Relaxed crystal structures

Ba2AsI (R-3m), relaxed in HSE06:
{"group": "R-3m", "cell": {"a": 4.838, "c": 25.035}, "sites": [["Ba", "6c", 0, 0, 0.2659], ["As", "3a", 0, 0, 0], ["I", "3b", 0, 0, 0.5]]}

Zn2AsI (I-42d), relaxed in HSE06:
{"group": "I-42d", "cell": {"a": 6.096, "c": 12.048}, "sites": [["I", "4a", 0, 0, 0], ["As", "4b", 0, 0, 0.5], ["Zn", "8d", 0.3261, 0.25, 0.125]]}

CdZn3As2I2 (C2), relaxed in HSE06:
{"group": "C2", "cell": {"a": 13.627, "b": 6.2, "c": 6.213, "beta": 115.93}, "sites": [["Cd", "2a", 0, 0.326, 0], ["Zn", "2b", 0, 0.6793, 0.5], ["Zn", "4c", 0.7525, 0.2485, 0.3317], ["As", "4c", 0.8705, 0.5086, 0.6075], ["I", "4c", 0.871, 0.9864, 0.1298]]}

Zn4SbAsI2 (I-4), relaxed in HSE06:
{"group": "I-4", "cell": {"a": 6.203, "c": 12.424}, "sites": [["I", "2a", 0, 0, 0], ["I", "2c", 0, 0.5, 0.25], ["As", "2b", 0, 0, 0.5], ["Sb", "2d", 0, 0.5, 0.75], ["Zn", "8g", 0.3135, 0.2627, 0.1206]]}

Ga3As2P (Imm2), relaxed in HSE06:
{"group": "Imm2", "cell": {"a": 3.968, "b": 11.91, "c": 5.597}, "sites": [["P", "2a", 0, 0, 0], ["As", "4d", 0, 0.334, 0.0012], ["Ga", "4d", 0, 0.1622, 0.2451], ["Ga", "2b", 0, 0.5, 0.2616]]}

Ga5As3P2 (Imm2), relaxed in HSE06:
{"group": "Imm2", "cell": {"a": 3.956, "b": 19.779, "c": 5.597}, "sites": [["As", "2a", 0, 0, 0], ["As", "4d", 0, 0.2, -0.0004], ["P", "4d", 0, 0.4014, -0.0011], ["Ga", "4d", 0, 0.1001, 0.2591], ["Ga", "4d", 0, 0.3035, 0.2432], ["Ga", "2b", 0, 0.5, 0.2424]]}

Ga5As3P2 (C2), relaxed in HSE06:
{"group": "C2", "cell": {"a": 12.521, "b": 5.588, "c": 8.843, "beta": 135.02}, "sites": [["As", "2a", 0, 0, 0], ["As", "4c", 0.8015, 0.0002, 0.3997], ["P", "4c", 0.3982, 0.0001, 0.1985], ["Ga", "4c", 0.2019, 0.2501, 0.0952], ["Ga", "4c", 0.5954, 0.2423, 0.2979], ["Ga", "2b", 0, 0.265, 0.5]]}

Ga5As3P2 (Cmc21), relaxed in HSE06:
{"group": "Cmc2_1", "cell": {"a": 19.733, "b": 6.837, "c": 6.49}, "sites": [["Ga", "4a", 0, 0.3269, 0], ["Ga", "8b", 0.1966, 0.3284, 0.0006], ["Ga", "8b", 0.4, 0.3407, 0.0125], ["As", "4a", 0, 0.3319, 0.38], ["As", "8b", 0.1996, 0.3321, 0.379], ["P", "8b", 0.4013, 0.3361, 0.3798]]}
